Relaxed structures: P42/mnm MgF2(101) on Pnma BaI2(001)

2 cells of MgF2(101) on 1 of BaI2(001), with [10-1] along [010]; the film is strained by −3.0% and −3.8% in the plane and +2.8% along its normal. The learned potential PET-MAD placed the film on the substrate, for up to three pairs of terminations. DFT then relaxed up to 6 Å on each side of the interface, with the rest of the substrate held and the rest of the film rigid, and the same atoms of each slab alone.

The interface (8 Ba, 64 F, 16 I and 32 Mg atoms), relaxed in r2SCAN+rVV10:
120
Lattice="5.2851 0 0 0 8.8954 0 0 0 56" pbc="T T F"
I 3.955 8.767 7.333
I 1.316 3.152 8.141
Ba 1.312 6.72 8.191
I 3.954 5.596 9.998
Ba 3.952 2.142 10.294
I 1.318 8.65 11.039
I 1.321 4.21 12.733
Ba 3.964 6.655 13.249
I 3.964 1.275 13.782
I 1.321 7.62 15.277
Ba 1.321 2.24 15.81
I 3.964 4.686 16.326
I 3.964 0.238 18.081
Ba 1.321 6.688 18.597
I 1.321 3.173 19.13
I 3.964 5.723 20.625
Ba 3.964 2.208 21.158
I 1.321 8.657 21.674
I 1.325 4.196 23.372
Ba 3.98 6.6 24.053
I 3.946 1.115 24.396
Ba 1.286 2.119 26.31
I 1.348 7.589 26.338
I 3.97 4.356 26.784
F 5.019 1.909 28.741
F 2.294 1.657 28.759
F 1.931 5.739 29.049
F 4.579 6.774 29.019
Mg 3.651 5.23 29.622
Mg 0.999 7.253 29.644
Mg 3.748 0.746 29.657
Mg 1.075 2.831 29.777
F 2.688 3.693 30.443
F 5.252 4.273 30.399
F 2.615 8.221 30.351
F 0.06 8.801 30.425
F 3.772 1.53 31.466
F 1.127 2.059 31.539
F 3.702 5.934 31.503
F 1.054 6.568 31.516
Mg 2.667 7.362 32.24
Mg 0.042 0.657 32.279
Mg 2.709 2.926 32.283
Mg 0.024 5.135 32.254
F 4.268 3.747 33.077
F 1.604 4.295 33.052
F 4.236 8.192 33.052
F 1.614 8.736 33.072
F 0.06 1.522 34.077
F 2.711 2.057 34.072
F 0.063 5.978 34.075
F 2.706 6.506 34.07
Mg 1.627 0.682 34.88
Mg 4.27 2.905 34.88
Mg 1.627 5.129 34.88
Mg 4.27 7.353 34.88
F 0.526 3.783 35.69
F 3.171 4.251 35.692
F 0.526 8.23 35.69
F 3.171 8.699 35.692
F 1.688 1.56 36.666
F 4.332 2.029 36.667
F 1.688 6.007 36.666
F 4.332 6.477 36.667
Mg 3.231 0.682 37.477
Mg 0.589 2.905 37.477
Mg 3.231 5.129 37.477
Mg 0.589 7.353 37.477
F 2.13 3.783 38.287
F 4.775 4.251 38.289
F 2.13 8.23 38.287
F 4.775 8.699 38.289
F 3.291 1.56 39.263
F 0.65 2.029 39.265
F 3.291 6.007 39.263
F 0.65 6.477 39.265
Mg 4.834 0.682 40.074
Mg 2.192 2.905 40.074
Mg 4.834 5.129 40.074
Mg 2.192 7.353 40.074
F 3.733 3.783 40.884
F 1.093 4.251 40.886
F 3.733 8.23 40.884
F 1.093 8.699 40.886
F 4.895 1.56 41.86
F 2.253 2.029 41.862
F 4.895 6.007 41.86
F 2.253 6.477 41.862
Mg 1.153 0.682 42.671
Mg 3.795 2.905 42.671
Mg 1.153 5.129 42.671
Mg 3.795 7.353 42.671
F 0.052 3.783 43.482
F 2.696 4.251 43.483
F 0.052 8.23 43.482
F 2.696 8.699 43.483
F 1.178 1.536 44.475
F 3.822 2.048 44.474
F 1.178 5.984 44.475
F 3.822 6.496 44.474
Mg 2.736 0.697 45.282
Mg 0.093 2.889 45.28
Mg 2.736 5.144 45.282
Mg 0.093 7.337 45.28
F 1.675 3.734 46.027
F 4.32 4.299 46.026
F 1.675 8.182 46.027
F 4.32 8.746 46.026
F 0.119 2.088 47.15
F 0.119 6.535 47.15
F 2.762 1.5 47.15
F 2.762 5.947 47.15
Mg 4.377 0.561 47.855
Mg 1.733 3.024 47.856
Mg 4.377 5.009 47.855
Mg 1.733 7.471 47.856
F 3.293 3.679 48.674
F 0.652 4.356 48.674
F 3.293 8.127 48.674
F 0.652 8.804 48.674

The strained slab of P42/mnm MgF2(101) alone (64 F and 32 Mg atoms), relaxed in r2SCAN+rVV10:
96
Lattice="5.2851 0 0 0 8.8954 0 0 0 33.6" pbc="T T F"
F 2.11 1.444 6.907
F 4.752 2.142 6.905
F 2.111 5.893 6.907
F 4.752 6.588 6.905
Mg 3.678 0.799 7.718
Mg 1.036 2.786 7.719
Mg 3.679 5.245 7.718
Mg 1.036 7.234 7.719
F 2.662 3.708 8.418
F 0.018 4.322 8.419
F 2.662 8.157 8.418
F 0.017 8.77 8.418
F 3.724 1.493 9.556
F 1.081 2.088 9.555
F 3.723 5.94 9.556
F 1.081 6.537 9.555
Mg 0.037 0.661 10.291
Mg 2.679 2.921 10.291
Mg 0.037 5.11 10.291
Mg 2.679 7.369 10.29
F 4.258 3.733 11.086
F 1.614 4.296 11.086
F 4.258 8.179 11.086
F 1.615 8.744 11.086
F 0.052 1.516 12.105
F 2.695 2.065 12.104
F 0.053 5.965 12.105
F 2.695 6.512 12.104
Mg 1.624 0.679 12.9
Mg 4.267 2.903 12.901
Mg 1.624 5.127 12.9
Mg 4.267 7.35 12.901
F 0.523 3.78 13.711
F 3.168 4.249 13.712
F 0.523 8.228 13.711
F 3.168 8.696 13.712
F 1.684 1.557 14.686
F 4.328 2.026 14.688
F 1.684 6.004 14.686
F 4.328 6.474 14.688
Mg 3.227 0.679 15.498
Mg 0.585 2.903 15.498
Mg 3.227 5.127 15.498
Mg 0.585 7.35 15.498
F 2.126 3.78 16.308
F 4.771 4.249 16.31
F 2.126 8.228 16.308
F 4.771 8.696 16.31
F 3.288 1.557 17.284
F 0.646 2.026 17.285
F 3.288 6.004 17.284
F 0.646 6.474 17.285
Mg 4.831 0.679 18.095
Mg 2.188 2.903 18.095
Mg 4.831 5.127 18.095
Mg 2.188 7.35 18.095
F 3.73 3.78 18.905
F 1.09 4.249 18.907
F 3.73 8.228 18.905
F 1.09 8.696 18.907
F 4.891 1.557 19.881
F 2.25 2.026 19.883
F 4.891 6.004 19.881
F 2.25 6.474 19.883
Mg 1.149 0.679 20.692
Mg 3.792 2.903 20.692
Mg 1.149 5.127 20.692
Mg 3.792 7.35 20.692
F 0.048 3.78 21.502
F 2.693 4.249 21.504
F 0.048 8.228 21.502
F 2.693 8.696 21.504
F 1.175 1.533 22.496
F 3.818 2.045 22.495
F 1.175 5.981 22.496
F 3.818 6.493 22.495
Mg 2.732 0.694 23.302
Mg 0.09 2.886 23.301
Mg 2.732 5.142 23.302
Mg 0.09 7.334 23.301
F 1.672 3.731 24.047
F 4.316 4.296 24.047
F 1.672 8.179 24.047
F 4.316 8.744 24.047
F 2.759 1.497 25.171
F 0.116 2.085 25.171
F 2.759 5.944 25.171
F 0.116 6.532 25.171
Mg 4.374 0.558 25.875
Mg 1.73 3.021 25.877
Mg 4.374 5.006 25.875
Mg 1.73 7.469 25.877
F 3.29 3.676 26.694
F 0.649 4.353 26.695
F 3.29 8.124 26.694
F 0.649 8.801 26.695
